Relaxed crystal structures

Bi2TeI (R-3m), relaxed in rev-vdW-DF2:
{"group": "R-3m", "cell": {"a": 4.414, "c": 53.905}, "sites": [["Bi", "6c", 0, 0, 0.0579], ["Bi", "6c", 0, 0, 0.1823], ["Te", "6c", 0, 0, 0.307], ["I", "6c", 0, 0, 0.4301]]}

Bi2TeI (R-3m), relaxed in rev-vdW-DF2:
{"group": "R-3m", "cell": {"a": 4.446, "c": 52.798}, "sites": [["Bi", "6c", 0, 0, 0.0691], ["Bi", "6c", 0, 0, 0.1825], ["I", "6c", 0, 0, 0.3029], ["Te", "6c", 0, 0, 0.4348]]}

Sb2TeI (R-3m), relaxed in rev-vdW-DF2:
{"group": "R-3m", "cell": {"a": 4.312, "c": 52.28}, "sites": [["Sb", "6c", 0, 0, 0.0698], ["Sb", "6c", 0, 0, 0.1815], ["I", "6c", 0, 0, 0.3025], ["Te", "6c", 0, 0, 0.4355]]}

Sb2SeI (R-3m), relaxed in rev-vdW-DF2:
{"group": "R-3m", "cell": {"a": 4.202, "c": 51.056}, "sites": [["Sb", "6c", 0, 0, 0.0729], ["Sb", "6c", 0, 0, 0.1822], ["I", "6c", 0, 0, 0.3013], ["Se", "6c", 0, 0, 0.4352]]}

Sb2SI (R-3m), relaxed in rev-vdW-DF2:
{"group": "R-3m", "cell": {"a": 4.142, "c": 50.223}, "sites": [["Sb", "6c", 0, 0, 0.0749], ["Sb", "6c", 0, 0, 0.1827], ["I", "6c", 0, 0, 0.3004], ["S", "6c", 0, 0, 0.4343]]}

Bi2SI (R-3m), relaxed in rev-vdW-DF2:
{"group": "R-3m", "cell": {"a": 4.281, "c": 50.353}, "sites": [["Bi", "6c", 0, 0, 0.0748], ["Bi", "6c", 0, 0, 0.1839], ["I", "6c", 0, 0, 0.3006], ["S", "6c", 0, 0, 0.4343]]}

Sb2SeI (P-3m1), relaxed in rev-vdW-DF2:
{"group": "P-3m1", "cell": {"a": 4.204, "c": 17.007}, "sites": [["Sb", "2d", "2/3", "1/3", 0.2196], ["Sb", "2d", "1/3", "2/3", 0.4533], ["I", "2d", "1/3", "2/3", 0.097], ["Se", "2c", 0, 0, 0.3064]]}

As2TeI (R-3m), relaxed in rev-vdW-DF2:
{"group": "R-3m", "cell": {"a": 4.009, "c": 49.917}, "sites": [["As", "6c", 0, 0, 0.0727], ["As", "6c", 0, 0, 0.1792], ["I", "6c", 0, 0, 0.2999], ["Te", "6c", 0, 0, 0.4379]]}

Sb2SeI (P-3m1), relaxed in rev-vdW-DF2:
{"group": "P-3m1", "cell": {"a": 4.171, "c": 17.587}, "sites": [["Sb", "2d", "2/3", "1/3", 0.2141], ["Sb", "2d", "2/3", "1/3", 0.4544], ["I", "2d", "1/3", "2/3", 0.0944], ["Se", "2c", 0, 0, 0.2984]]}

Sb2SeI (P-3m1), relaxed in r2SCAN+rVV10:
{"group": "P-3m1", "cell": {"a": 4.172, "c": 17.395}, "sites": [["Sb", "2d", "2/3", "1/3", 0.2168], ["Sb", "2d", "1/3", "2/3", 0.4548], ["I", "2d", "1/3", "2/3", 0.0972], ["Se", "2c", 0, 0, 0.3006]]}
